Relaxed structures from a DFT study of the reaction Cl* + H* → HCl(g) (recombinative desorption) at neighbouring atoms of two dimers in one row (Si-Cl and Ge-H) on otherwise H-covered Si0.5Ge0.5(001)-2×1, strained to the lattice of Si (−2.0%)

They can include metastable forms and reference structures, such as a clean host or a free molecule. Learned potentials proposed many of the starting structures, and made any amorphous part.

A slab (ClGe57H47Si55), relaxed in r2SCAN+rVV10 with the first 64 atoms held:
160
Lattice="15.3748 0 0 0 15.3748 0 0 0 25" pbc="T T F"
H 1.922 0.803 6.033
H 5.766 0.766 6
H 9.609 0.803 6.033
H 13.453 0.766 6
H 1.922 3.04 6.033
H 9.609 3.04 6.033
H 5.766 3.078 6
H 13.453 3.078 6
H 1.922 4.647 6.033
H 5.766 4.647 6.033
H 9.609 4.61 6
H 13.453 4.61 6
H 1.922 6.884 6.033
H 5.766 6.884 6.033
H 9.609 6.921 6
H 13.453 6.921 6
H 1.922 8.453 6
H 5.766 8.453 6
H 9.609 8.453 6
H 13.453 8.491 6.033
H 13.453 10.728 6.033
H 1.922 10.765 6
H 5.766 10.765 6
H 9.609 10.765 6
H 1.922 12.335 6.033
H 5.766 12.335 6.033
H 9.609 12.297 6
H 13.453 12.335 6.033
H 1.922 14.571 6.033
H 5.766 14.571 6.033
H 9.609 14.609 6
H 13.453 14.571 6.033
Si 1.922 1.922 7.018
Ge 5.766 1.922 7.018
Si 9.609 1.922 7.018
Ge 13.453 1.922 7.018
Si 1.922 5.766 7.018
Si 5.766 5.766 7.018
Ge 9.609 5.766 7.018
Ge 13.453 5.766 7.018
Ge 1.922 9.609 7.018
Ge 5.766 9.609 7.018
Ge 9.609 9.609 7.018
Si 13.453 9.609 7.018
Si 1.922 13.453 7.018
Si 5.766 13.453 7.018
Ge 9.609 13.453 7.018
Si 13.453 13.453 7.018
Si 0 1.922 8.424
Ge 3.844 1.922 8.424
Si 7.687 1.922 8.424
Ge 11.531 1.922 8.424
Ge 0 5.766 8.424
Si 3.844 5.766 8.424
Ge 7.687 5.766 8.424
Ge 11.531 5.766 8.424
Ge 0 9.609 8.424
Si 3.844 9.609 8.424
Si 7.687 9.609 8.424
Si 11.531 9.609 8.424
Ge 0 13.453 8.424
Ge 3.844 13.453 8.424
Si 7.687 13.453 8.424
Si 11.531 13.453 8.424
Si 7.684 0.001 9.784
Si 15.343 0.029 9.81
Ge 7.656 3.818 9.834
Si 11.58 3.843 9.828
Ge 15.318 3.814 9.841
Si 3.864 3.869 9.787
Ge 3.845 7.69 9.815
Ge 7.686 7.715 9.846
Ge 11.553 7.718 9.844
Si 15.371 7.688 9.819
Ge 3.852 11.5 9.837
Si 7.689 11.529 9.781
Si 11.537 11.531 9.781
Si 15.36 11.529 9.82
Ge 3.843 0 9.868
Ge 11.561 15.344 9.859
Si 1.895 7.713 11.144
Si 1.889 11.508 11.144
Si 9.609 11.534 11.109
Si 1.869 0.02 11.154
Ge 1.95 3.823 11.155
Ge 9.641 3.818 11.169
Si 9.621 7.725 11.188
Si 9.575 15.362 11.151
Si 13.493 0.002 11.287
Ge 5.717 3.843 11.303
Si 13.423 3.814 11.297
Ge 5.759 7.697 11.328
Ge 13.5 7.705 11.304
Ge 5.809 11.524 11.289
Ge 13.446 11.541 11.265
Ge 5.807 15.371 11.3
Si 1.927 1.898 12.513
Si 9.598 1.879 12.504
Ge 1.917 5.798 12.518
Ge 9.631 5.794 12.538
Si 1.907 9.611 12.481
Si 9.609 9.643 12.485
Ge 1.9 13.448 12.487
Si 9.584 13.439 12.458
Si 13.445 1.906 12.682
Si 13.495 9.628 12.723
Si 13.489 13.478 12.694
Ge 5.725 1.919 12.792
Ge 13.496 5.733 12.754
Ge 5.76 5.763 12.797
Ge 5.764 9.62 12.812
Ge 5.779 13.444 12.793
Ge 11.451 13.467 13.947
Ge 0.066 1.949 14.001
Si 3.683 1.903 14.044
Ge 11.447 1.92 13.998
Si 0.106 9.61 13.982
Si 3.681 9.604 14.015
Si 7.837 9.623 14.023
Ge 11.468 9.611 13.989
Si 0.066 13.421 14.01
Si 3.715 13.443 14.03
Si 7.839 13.447 14.021
Ge 7.803 1.899 14.069
Ge 11.476 5.748 14.108
Si 0.119 5.777 14.063
Ge 3.73 5.802 14.126
Ge 7.798 5.776 14.124
Si 0.642 11.514 15.236
Ge 3.086 3.807 15.345
Si 10.887 3.807 15.32
Si 0.653 3.864 15.292
Si 0.673 7.72 15.256
Si 8.412 7.748 15.29
Si 3.075 7.754 15.312
Ge 3.083 11.525 15.284
Ge 8.411 11.536 15.315
Ge 10.888 11.548 15.299
Ge 0.638 15.342 15.295
Si 8.4 15.324 15.291
Ge 3.125 15.351 15.313
Ge 10.83 15.36 15.309
Ge 8.46 3.822 15.397
Ge 10.846 7.716 15.357
H 0.093 7.76 16.631
H 0.071 11.491 16.614
H 11.481 3.743 16.686
H 0.069 3.832 16.664
H 3.599 7.821 16.707
H 3.64 11.505 16.714
H 7.825 11.54 16.731
H 11.498 11.576 16.708
H 7.834 15.293 16.671
H 11.439 15.325 16.718
H 0.054 15.358 16.715
H 3.686 15.353 16.742
H 3.646 3.76 16.773
H 7.895 3.791 16.823
H 11.393 7.798 16.788
Cl 7.599 7.835 17.205

A slab (Ge57H46Si55), relaxed in r2SCAN+rVV10 with the first 64 atoms held:
158
Lattice="15.3748 0 0 0 15.3748 0 0 0 25" pbc="T T F"
H 1.922 0.803 6.033
H 5.766 0.766 6
H 9.609 0.803 6.033
H 13.453 0.766 6
H 1.922 3.04 6.033
H 9.609 3.04 6.033
H 5.766 3.078 6
H 13.453 3.078 6
H 1.922 4.647 6.033
H 5.766 4.647 6.033
H 9.609 4.61 6
H 13.453 4.61 6
H 1.922 6.884 6.033
H 5.766 6.884 6.033
H 9.609 6.921 6
H 13.453 6.921 6
H 1.922 8.453 6
H 5.766 8.453 6
H 9.609 8.453 6
H 13.453 8.491 6.033
H 13.453 10.728 6.033
H 1.922 10.765 6
H 5.766 10.765 6
H 9.609 10.765 6
H 1.922 12.335 6.033
H 5.766 12.335 6.033
H 9.609 12.297 6
H 13.453 12.335 6.033
H 1.922 14.571 6.033
H 5.766 14.571 6.033
H 9.609 14.609 6
H 13.453 14.571 6.033
Si 1.922 1.922 7.018
Ge 5.766 1.922 7.018
Si 9.609 1.922 7.018
Ge 13.453 1.922 7.018
Si 1.922 5.766 7.018
Si 5.766 5.766 7.018
Ge 9.609 5.766 7.018
Ge 13.453 5.766 7.018
Ge 1.922 9.609 7.018
Ge 5.766 9.609 7.018
Ge 9.609 9.609 7.018
Si 13.453 9.609 7.018
Si 1.922 13.453 7.018
Si 5.766 13.453 7.018
Ge 9.609 13.453 7.018
Si 13.453 13.453 7.018
Si 0 1.922 8.424
Ge 3.844 1.922 8.424
Si 7.687 1.922 8.424
Ge 11.531 1.922 8.424
Ge 0 5.766 8.424
Si 3.844 5.766 8.424
Ge 7.687 5.766 8.424
Ge 11.531 5.766 8.424
Ge 0 9.609 8.424
Si 3.844 9.609 8.424
Si 7.687 9.609 8.424
Si 11.531 9.609 8.424
Ge 0 13.453 8.424
Ge 3.844 13.453 8.424
Si 7.687 13.453 8.424
Si 11.531 13.453 8.424
Si 7.686 0.002 9.786
Si 15.343 0.028 9.81
Ge 7.649 3.818 9.83
Si 11.58 3.847 9.831
Ge 15.319 3.812 9.837
Si 3.856 3.867 9.781
Ge 3.847 7.691 9.814
Ge 7.691 7.716 9.847
Ge 11.557 7.719 9.845
Si 15.373 7.689 9.818
Ge 3.851 11.501 9.834
Si 7.686 11.527 9.784
Si 11.533 11.526 9.787
Si 15.36 11.53 9.818
Ge 3.85 -0.001 9.872
Ge 11.561 15.344 9.86
Si 1.897 7.715 11.142
Si 1.889 11.511 11.14
Si 9.602 11.541 11.119
Si 1.872 0.017 11.151
Ge 1.948 3.82 11.155
Ge 9.63 3.803 11.168
Si 9.624 7.751 11.195
Si 9.575 15.349 11.152
Ge 5.708 3.825 11.291
Si 13.428 3.806 11.293
Ge 5.764 7.712 11.326
Ge 13.504 7.712 11.306
Ge 5.803 11.54 11.288
Ge 13.45 11.547 11.262
Ge 5.814 15.355 11.308
Si 13.494 15.369 11.287
Si 1.928 1.894 12.511
Si 9.598 1.867 12.505
Ge 1.918 5.797 12.512
Ge 9.659 5.806 12.529
Si 1.911 9.614 12.477
Si 9.62 9.65 12.524
Ge 1.906 13.448 12.488
Si 9.572 13.436 12.473
Si 13.449 1.9 12.679
Ge 13.517 5.728 12.738
Si 13.504 9.639 12.722
Si 13.481 13.476 12.7
Ge 5.726 1.911 12.791
Ge 5.732 5.758 12.76
Ge 5.772 9.634 12.807
Ge 5.82 13.439 12.82
Ge 11.444 13.437 13.95
Ge 0.068 1.944 14
Si 3.685 1.896 14.042
Ge 11.452 1.899 13.995
Si 0.114 9.615 13.98
Si 3.687 9.613 14.006
Ge 11.496 9.696 14.009
Si 0.068 13.419 14.005
Si 3.731 13.44 14.022
Ge 7.804 1.864 14.069
Ge 7.748 5.716 14.111
Ge 11.509 5.728 14.098
Si 0.127 5.776 14.063
Ge 3.726 5.797 14.123
Si 7.804 9.806 14.077
Si 7.871 13.331 14.071
Si 8.543 7.781 14.837
Si 0.68 7.723 15.25
Si 0.648 11.518 15.236
Ge 3.088 3.8 15.341
Si 10.912 3.794 15.312
Si 0.656 3.86 15.29
Ge 10.917 7.734 15.296
Si 3.083 7.759 15.298
Ge 3.088 11.53 15.282
Ge 0.642 15.337 15.293
Ge 3.13 15.343 15.309
Si 8.392 15.272 15.274
Ge 10.824 15.339 15.301
Ge 8.489 3.786 15.391
Ge 10.781 11.574 15.352
Ge 8.253 11.564 15.719
H 0.108 7.76 16.628
H 0.076 11.491 16.614
H 11.493 3.746 16.685
H 0.074 3.834 16.663
H 3.607 7.819 16.694
H 3.648 11.502 16.71
H 11.584 11.596 16.669
H 7.846 15.288 16.664
H 11.438 15.326 16.708
H 0.059 15.357 16.714
H 3.69 15.352 16.738
H 3.65 3.762 16.769
H 7.908 3.819 16.811
H 11.245 7.783 16.793

A slab (Ge57H46Si55), relaxed in r2SCAN+rVV10 with the first 64 atoms held:
158
Lattice="15.3748 0 0 0 15.3748 0 0 0 25" pbc="T T F"
H 1.922 0.803 6.033
H 5.766 0.766 6
H 9.609 0.803 6.033
H 13.453 0.766 6
H 1.922 3.04 6.033
H 9.609 3.04 6.033
H 5.766 3.078 6
H 13.453 3.078 6
H 1.922 4.647 6.033
H 5.766 4.647 6.033
H 9.609 4.61 6
H 13.453 4.61 6
H 1.922 6.884 6.033
H 5.766 6.884 6.033
H 9.609 6.921 6
H 13.453 6.921 6
H 1.922 8.453 6
H 5.766 8.453 6
H 9.609 8.453 6
H 13.453 8.491 6.033
H 13.453 10.728 6.033
H 1.922 10.765 6
H 5.766 10.765 6
H 9.609 10.765 6
H 1.922 12.335 6.033
H 5.766 12.335 6.033
H 9.609 12.297 6
H 13.453 12.335 6.033
H 1.922 14.571 6.033
H 5.766 14.571 6.033
H 9.609 14.609 6
H 13.453 14.571 6.033
Si 1.922 1.922 7.018
Ge 5.766 1.922 7.018
Si 9.609 1.922 7.018
Ge 13.453 1.922 7.018
Si 1.922 5.766 7.018
Si 5.766 5.766 7.018
Ge 9.609 5.766 7.018
Ge 13.453 5.766 7.018
Ge 1.922 9.609 7.018
Ge 5.766 9.609 7.018
Ge 9.609 9.609 7.018
Si 13.453 9.609 7.018
Si 1.922 13.453 7.018
Si 5.766 13.453 7.018
Ge 9.609 13.453 7.018
Si 13.453 13.453 7.018
Si 0 1.922 8.424
Ge 3.844 1.922 8.424
Si 7.687 1.922 8.424
Ge 11.531 1.922 8.424
Ge 0 5.766 8.424
Si 3.844 5.766 8.424
Ge 7.687 5.766 8.424
Ge 11.531 5.766 8.424
Ge 0 9.609 8.424
Si 3.844 9.609 8.424
Si 7.687 9.609 8.424
Si 11.531 9.609 8.424
Ge 0 13.453 8.424
Ge 3.844 13.453 8.424
Si 7.687 13.453 8.424
Si 11.531 13.453 8.424
Si 7.683 0.002 9.778
Si 15.348 0.03 9.805
Ge 7.656 3.817 9.835
Si 11.582 3.842 9.828
Ge 15.318 3.814 9.842
Si 3.869 3.869 9.79
Ge 3.838 7.688 9.812
Si 15.365 7.686 9.817
Ge 3.858 11.496 9.839
Si 7.696 11.527 9.782
Si 11.544 11.528 9.78
Si 15.364 11.528 9.818
Ge 3.837 0.002 9.861
Ge 7.678 7.719 9.853
Ge 11.531 7.729 9.863
Ge 11.572 15.345 9.853
Si 9.581 0.012 11.131
Si 1.889 7.707 11.141
Si 1.893 11.504 11.143
Si 9.617 11.528 11.112
Si 1.871 0.021 11.154
Ge 1.952 3.824 11.154
Ge 9.643 3.828 11.164
Si 9.591 7.738 11.229
Ge 5.8 0.006 11.283
Si 13.503 0.009 11.28
Ge 5.723 3.848 11.311
Si 13.423 3.819 11.299
Ge 5.744 7.673 11.327
Ge 13.497 7.695 11.302
Ge 5.82 11.5 11.293
Ge 13.452 11.533 11.265
Si 9.619 13.453 12.42
Si 1.928 1.898 12.512
Si 9.6 1.888 12.499
Ge 1.914 5.795 12.52
Ge 9.612 5.789 12.549
Si 1.908 9.605 12.478
Ge 1.906 13.446 12.483
Si 9.616 9.682 12.557
Si 13.448 1.908 12.68
Si 13.504 9.614 12.722
Si 13.516 13.482 12.673
Ge 5.728 1.914 12.79
Ge 13.477 5.733 12.766
Ge 5.792 5.757 12.822
Ge 5.768 9.591 12.818
Ge 5.755 13.444 12.754
Si 7.822 13.475 13.946
Ge 11.483 13.491 13.918
Ge 0.068 1.949 14
Si 3.686 1.903 14.042
Ge 11.449 1.931 13.993
Ge 11.506 9.535 14.023
Si 0.112 9.602 13.982
Si 3.68 9.589 14.01
Si 0.078 13.419 14.008
Si 3.717 13.442 14.03
Ge 7.806 1.887 14.065
Si 0.112 5.774 14.061
Ge 3.736 5.798 14.118
Ge 11.453 5.769 14.117
Si 7.783 9.367 14.116
Ge 7.822 5.847 14.164
Ge 8.534 11.443 14.896
Si 0.65 11.509 15.23
Ge 10.982 11.541 15.239
Ge 3.087 3.808 15.342
Si 10.87 3.813 15.314
Si 0.655 3.863 15.292
Si 0.672 7.712 15.258
Si 3.073 7.743 15.311
Ge 3.092 11.516 15.276
Ge 0.642 15.342 15.293
Si 8.424 15.303 15.278
Ge 3.129 15.352 15.311
Ge 10.85 15.361 15.299
Ge 8.44 3.828 15.378
Ge 10.737 7.694 15.406
Si 8.267 7.679 15.665
H 0.091 7.758 16.633
H 0.084 11.492 16.611
H 7.841 15.236 16.649
H 11.469 3.735 16.678
H 0.071 3.828 16.664
H 3.601 7.816 16.704
H 3.647 11.5 16.706
H 11.365 11.632 16.721
H 3.691 15.349 16.739
H 11.45 15.304 16.71
H 0.059 15.351 16.714
H 3.647 3.758 16.77
H 7.899 3.758 16.814
H 11.469 7.77 16.759

A slab (Ge57H48Si55), relaxed in r2SCAN+rVV10 with the first 64 atoms held:
160
Lattice="15.3748 0 0 0 15.3748 0 0 0 25" pbc="T T F"
H 1.922 0.803 6.033
H 5.766 0.766 6
H 9.609 0.803 6.033
H 13.453 0.766 6
H 1.922 3.04 6.033
H 9.609 3.04 6.033
H 5.766 3.078 6
H 13.453 3.078 6
H 1.922 4.647 6.033
H 5.766 4.647 6.033
H 9.609 4.61 6
H 13.453 4.61 6
H 1.922 6.884 6.033
H 5.766 6.884 6.033
H 9.609 6.921 6
H 13.453 6.921 6
H 1.922 8.453 6
H 5.766 8.453 6
H 9.609 8.453 6
H 13.453 8.491 6.033
H 13.453 10.728 6.033
H 1.922 10.765 6
H 5.766 10.765 6
H 9.609 10.765 6
H 1.922 12.335 6.033
H 5.766 12.335 6.033
H 9.609 12.297 6
H 13.453 12.335 6.033
H 1.922 14.571 6.033
H 5.766 14.571 6.033
H 9.609 14.609 6
H 13.453 14.571 6.033
Si 1.922 1.922 7.018
Ge 5.766 1.922 7.018
Si 9.609 1.922 7.018
Ge 13.453 1.922 7.018
Si 1.922 5.766 7.018
Si 5.766 5.766 7.018
Ge 9.609 5.766 7.018
Ge 13.453 5.766 7.018
Ge 1.922 9.609 7.018
Ge 5.766 9.609 7.018
Ge 9.609 9.609 7.018
Si 13.453 9.609 7.018
Si 1.922 13.453 7.018
Si 5.766 13.453 7.018
Ge 9.609 13.453 7.018
Si 13.453 13.453 7.018
Si 0 1.922 8.424
Ge 3.844 1.922 8.424
Si 7.687 1.922 8.424
Ge 11.531 1.922 8.424
Ge 0 5.766 8.424
Si 3.844 5.766 8.424
Ge 7.687 5.766 8.424
Ge 11.531 5.766 8.424
Ge 0 9.609 8.424
Si 3.844 9.609 8.424
Si 7.687 9.609 8.424
Si 11.531 9.609 8.424
Ge 0 13.453 8.424
Ge 3.844 13.453 8.424
Si 7.687 13.453 8.424
Si 11.531 13.453 8.424
Si 7.684 0.001 9.783
Si 15.343 0.029 9.81
Ge 7.656 3.817 9.834
Si 11.58 3.843 9.828
Ge 15.318 3.814 9.841
Si 3.865 3.869 9.788
Ge 3.846 7.69 9.815
Ge 7.686 7.715 9.846
Ge 11.551 7.718 9.843
Si 15.371 7.688 9.818
Ge 3.853 11.5 9.838
Si 7.69 11.529 9.781
Si 11.537 11.531 9.781
Si 15.359 11.529 9.819
Ge 3.842 0.001 9.868
Ge 11.561 15.344 9.858
Si 1.895 7.713 11.143
Si 1.889 11.508 11.143
Si 9.609 11.533 11.11
Si 9.575 15.361 11.149
Si 1.869 0.02 11.153
Ge 1.95 3.823 11.155
Ge 9.641 3.817 11.168
Si 9.62 7.725 11.19
Si 13.493 0.002 11.287
Ge 5.719 3.846 11.305
Si 13.423 3.814 11.297
Ge 5.759 7.697 11.33
Ge 13.499 7.705 11.303
Ge 5.811 11.522 11.291
Ge 13.445 11.541 11.264
Ge 5.806 15.372 11.298
Si 1.926 1.898 12.513
Si 9.597 1.878 12.503
Ge 1.915 5.797 12.517
Ge 9.626 5.79 12.538
Si 1.907 9.611 12.48
Si 9.605 9.644 12.486
Ge 1.9 13.448 12.487
Si 9.584 13.439 12.457
Si 13.445 1.906 12.681
Si 13.492 9.628 12.723
Si 13.489 13.478 12.693
Ge 5.725 1.919 12.791
Ge 13.492 5.735 12.753
Ge 5.766 5.766 12.801
Ge 5.77 9.619 12.816
Ge 5.779 13.445 12.791
Ge 11.451 13.469 13.946
Ge 0.065 1.949 14
Si 3.683 1.903 14.043
Ge 11.447 1.92 13.997
Si 0.105 9.61 13.981
Si 3.682 9.604 14.012
Si 7.842 9.612 14.034
Ge 11.465 9.609 13.987
Si 0.066 13.421 14.009
Si 3.715 13.443 14.029
Si 7.839 13.45 14.02
Ge 7.803 1.898 14.067
Si 0.116 5.777 14.062
Ge 3.729 5.801 14.123
Ge 7.804 5.788 14.131
Ge 11.471 5.751 14.105
Si 0.641 11.514 15.235
Ge 3.085 3.807 15.343
Si 10.886 3.809 15.316
Si 0.652 3.864 15.291
Si 0.669 7.72 15.254
Si 3.072 7.754 15.307
Si 8.406 7.751 15.327
Ge 3.082 11.525 15.282
Ge 8.412 11.538 15.311
Ge 10.888 11.549 15.295
Ge 0.637 15.342 15.294
Si 8.401 15.325 15.29
Ge 3.124 15.351 15.312
Ge 10.831 15.361 15.308
Ge 8.458 3.822 15.391
Ge 10.84 7.717 15.358
H 0.093 7.76 16.631
H 0.07 11.491 16.614
H 11.479 3.744 16.683
H 0.07 3.833 16.664
H 3.597 7.821 16.702
H 7.843 7.809 16.707
H 3.639 11.504 16.712
H 7.831 11.544 16.731
H 11.501 11.578 16.703
H 7.836 15.293 16.67
H 11.44 15.325 16.717
H 0.054 15.357 16.715
H 3.685 15.353 16.741
H 3.645 3.761 16.772
H 7.899 3.786 16.821
H 11.424 7.797 16.776

A slab (Ge57H46Si55), relaxed in r2SCAN+rVV10 with the first 64 atoms held:
158
Lattice="15.3748 0 0 0 15.3748 0 0 0 25" pbc="T T F"
H 1.922 0.803 6.033
H 5.766 0.766 6
H 9.609 0.803 6.033
H 13.453 0.766 6
H 1.922 3.04 6.033
H 9.609 3.04 6.033
H 5.766 3.078 6
H 13.453 3.078 6
H 1.922 4.647 6.033
H 5.766 4.647 6.033
H 9.609 4.61 6
H 13.453 4.61 6
H 1.922 6.884 6.033
H 5.766 6.884 6.033
H 9.609 6.921 6
H 13.453 6.921 6
H 1.922 8.453 6
H 5.766 8.453 6
H 9.609 8.453 6
H 13.453 8.491 6.033
H 13.453 10.728 6.033
H 1.922 10.765 6
H 5.766 10.765 6
H 9.609 10.765 6
H 1.922 12.335 6.033
H 5.766 12.335 6.033
H 9.609 12.297 6
H 13.453 12.335 6.033
H 1.922 14.571 6.033
H 5.766 14.571 6.033
H 9.609 14.609 6
H 13.453 14.571 6.033
Si 1.922 1.922 7.018
Ge 5.766 1.922 7.018
Si 9.609 1.922 7.018
Ge 13.453 1.922 7.018
Si 1.922 5.766 7.018
Si 5.766 5.766 7.018
Ge 9.609 5.766 7.018
Ge 13.453 5.766 7.018
Ge 1.922 9.609 7.018
Ge 5.766 9.609 7.018
Ge 9.609 9.609 7.018
Si 13.453 9.609 7.018
Si 1.922 13.453 7.018
Si 5.766 13.453 7.018
Ge 9.609 13.453 7.018
Si 13.453 13.453 7.018
Si 0 1.922 8.424
Ge 3.844 1.922 8.424
Si 7.687 1.922 8.424
Ge 11.531 1.922 8.424
Ge 0 5.766 8.424
Si 3.844 5.766 8.424
Ge 7.687 5.766 8.424
Ge 11.531 5.766 8.424
Ge 0 9.609 8.424
Si 3.844 9.609 8.424
Si 7.687 9.609 8.424
Si 11.531 9.609 8.424
Ge 0 13.453 8.424
Ge 3.844 13.453 8.424
Si 7.687 13.453 8.424
Si 11.531 13.453 8.424
Si 7.686 0.001 9.783
Si 15.344 0.029 9.808
Ge 7.657 3.817 9.833
Si 11.583 3.842 9.825
Ge 15.319 3.813 9.84
Si 3.865 3.868 9.786
Ge 3.845 7.69 9.815
Ge 7.688 7.716 9.849
Ge 11.543 7.72 9.85
Si 15.368 7.688 9.818
Ge 3.854 11.499 9.837
Si 7.692 11.528 9.783
Si 11.534 11.53 9.783
Si 15.359 11.53 9.819
Ge 3.843 0.001 9.867
Ge 11.563 15.344 9.857
Si 1.893 7.712 11.141
Si 1.889 11.508 11.141
Si 9.607 11.531 11.119
Si 9.578 15.361 11.147
Si 1.87 0.02 11.152
Ge 1.951 3.823 11.154
Ge 9.645 3.817 11.164
Si 9.613 7.734 11.208
Si 13.496 0.003 11.283
Ge 5.718 3.843 11.301
Si 13.425 3.814 11.295
Ge 5.758 7.696 11.329
Ge 13.498 7.704 11.303
Ge 5.812 11.521 11.291
Ge 13.446 11.542 11.264
Ge 5.807 15.371 11.297
Si 1.927 1.898 12.511
Si 9.6 1.878 12.498
Ge 1.914 5.797 12.515
Ge 9.629 5.791 12.54
Si 1.904 9.611 12.478
Si 9.605 9.652 12.518
Ge 1.901 13.448 12.485
Si 9.588 13.439 12.457
Si 13.445 1.906 12.68
Si 13.493 9.627 12.722
Si 13.491 13.482 12.689
Ge 5.727 1.919 12.79
Ge 13.492 5.731 12.752
Ge 5.762 5.762 12.796
Ge 5.766 9.617 12.816
Ge 5.779 13.444 12.788
Ge 11.457 13.472 13.943
Ge 0.066 1.949 13.998
Si 3.685 1.902 14.041
Ge 11.447 1.919 13.994
Si 0.104 9.61 13.979
Si 3.678 9.604 14.009
Ge 11.479 9.613 14.001
Si 0.067 13.421 14.006
Si 3.716 13.442 14.027
Si 7.835 13.446 14.015
Ge 7.806 1.896 14.062
Ge 11.475 5.747 14.107
Si 0.116 5.776 14.06
Ge 3.728 5.801 14.121
Ge 7.793 5.777 14.129
Si 7.816 9.605 14.06
Si 0.641 11.514 15.232
Ge 3.085 3.807 15.341
Si 10.885 3.805 15.316
Si 0.652 3.864 15.289
Si 0.669 7.719 15.252
Si 8.412 7.735 15.303
Si 3.072 7.754 15.305
Ge 3.082 11.525 15.28
Ge 8.411 11.542 15.321
Ge 10.901 11.557 15.299
Ge 0.639 15.342 15.292
Si 8.399 15.322 15.283
Ge 3.126 15.35 15.31
Ge 10.829 15.361 15.306
Ge 8.458 3.816 15.389
Ge 10.843 7.714 15.358
H 0.091 7.76 16.628
H 0.071 11.492 16.611
H 11.478 3.738 16.683
H 0.069 3.832 16.662
H 3.597 7.821 16.7
H 3.637 11.503 16.71
H 11.522 11.597 16.703
H 7.833 15.298 16.663
H 11.438 15.328 16.714
H 0.055 15.357 16.713
H 3.687 15.352 16.738
H 3.645 3.761 16.77
H 7.897 3.778 16.817
H 11.421 7.782 16.779
